Relaxed surfaces of Hf4BN2 (C2/m)

Miller indices refer to the conventional cell with roughly a = 10.8 Å, b = 3.3 Å, c = 5.6 Å, beta = 100.0°. A slab's termination, or an adsorbate's site, needn't be the most stable one. Unless it was free, the lattice is the bulk crystal's, which may come from another functional.

A (001) slab (2 B, 8 Hf and 4 N atoms), relaxed in r2SCAN:
14
Lattice="3.2841 0 0 -1.642 5.4637 0 0 0 24.5801" pbc="T T F"
Hf 0 4.877 7.618
N 1.642 3.589 8.188
Hf 0 2.029 8.87
B 1.642 0.518 9.525
Hf 1.642 4.495 10.279
N 0 2.955 10.892
Hf 1.642 1.61 11.578
Hf 0 3.854 13.002
N 1.642 2.509 13.688
Hf 0 0.969 14.302
B 0 4.945 15.055
Hf 1.642 3.435 15.71
N 0 1.875 16.392
Hf 1.642 0.587 16.962

A (001) slab with H added as an adsorbate (6 B, 1 H, 24 Hf and 12 N atoms), relaxed in r2SCAN with the first 21 atoms held:
43
Lattice="-4.9261 5.4637 0 -4.9261 -5.4637 0 0 0 24.5801" pbc="T T F"
Hf -8.21 -0.587 6.368
Hf -4.926 -0.587 6.368
Hf -1.642 -0.587 6.368
N -6.568 -1.875 6.938
N -3.284 -1.875 6.938
N -4.926 3.589 6.938
Hf -4.926 -3.435 7.62
Hf -6.568 2.029 7.62
Hf -3.284 2.029 7.62
B -8.21 0.518 8.275
B -4.926 0.518 8.275
B -1.642 0.518 8.275
Hf -6.568 -0.969 9.029
Hf -3.284 -0.969 9.029
Hf -4.926 4.495 9.029
N -4.926 -2.509 9.642
N -6.568 2.955 9.642
N -3.284 2.955 9.642
Hf -8.21 1.61 10.328
Hf -4.926 1.61 10.328
Hf -1.642 1.61 10.328
Hf -8.212 -1.612 11.752
Hf -4.926 -1.613 11.754
Hf -1.641 -1.612 11.752
N -6.569 -2.954 12.441
N -3.283 -2.954 12.441
N -4.926 2.495 12.433
Hf -4.926 -4.498 13.043
Hf -6.568 0.979 13.055
Hf -3.284 0.979 13.055
B -8.209 -0.518 13.802
B -4.926 -0.521 13.81
B -1.643 -0.518 13.802
Hf -6.566 -2.03 14.464
Hf -3.286 -2.03 14.464
Hf -4.926 3.445 14.456
N -4.926 -3.592 15.137
N -6.549 1.896 15.162
N -3.303 1.896 15.162
Hf -8.211 0.582 15.696
Hf -4.926 0.599 15.715
Hf -1.641 0.582 15.696
H -4.926 4.852 16.315

A (001) slab with S added as an adsorbate (6 B, 24 Hf, 12 N and 1 S atoms), relaxed in r2SCAN with the first 21 atoms held:
43
Lattice="-4.9261 5.4637 0 -4.9261 -5.4637 0 0 0 24.5801" pbc="T T F"
Hf -8.21 -0.587 6.368
Hf -4.926 -0.587 6.368
Hf -1.642 -0.587 6.368
N -6.568 -1.875 6.938
N -3.284 -1.875 6.938
N -4.926 3.589 6.938
Hf -4.926 -3.435 7.62
Hf -6.568 2.029 7.62
Hf -3.284 2.029 7.62
B -8.21 0.518 8.275
B -4.926 0.518 8.275
B -1.642 0.518 8.275
Hf -6.568 -0.969 9.029
Hf -3.284 -0.969 9.029
Hf -4.926 4.495 9.029
N -4.926 -2.509 9.642
N -6.568 2.955 9.642
N -3.284 2.955 9.642
Hf -8.21 1.61 10.328
Hf -4.926 1.61 10.328
Hf -1.642 1.61 10.328
Hf -4.926 -1.607 11.749
Hf -8.218 -1.613 11.756
Hf -1.634 -1.613 11.756
N -6.567 -2.956 12.442
N -3.286 -2.956 12.442
N -4.926 2.499 12.432
Hf -4.926 -4.507 13.052
Hf -6.563 0.977 13.056
Hf -3.289 0.977 13.056
B -8.207 -0.521 13.813
B -4.926 -0.521 13.81
B -1.645 -0.521 13.813
Hf -6.566 -2.042 14.447
Hf -3.286 -2.042 14.447
Hf -4.926 3.444 14.498
N -4.926 -3.591 15.112
N -6.541 1.894 15.147
N -3.311 1.894 15.147
Hf -8.233 0.577 15.73
Hf -4.926 0.623 15.715
Hf -1.62 0.577 15.73
S -4.926 4.593 16.982
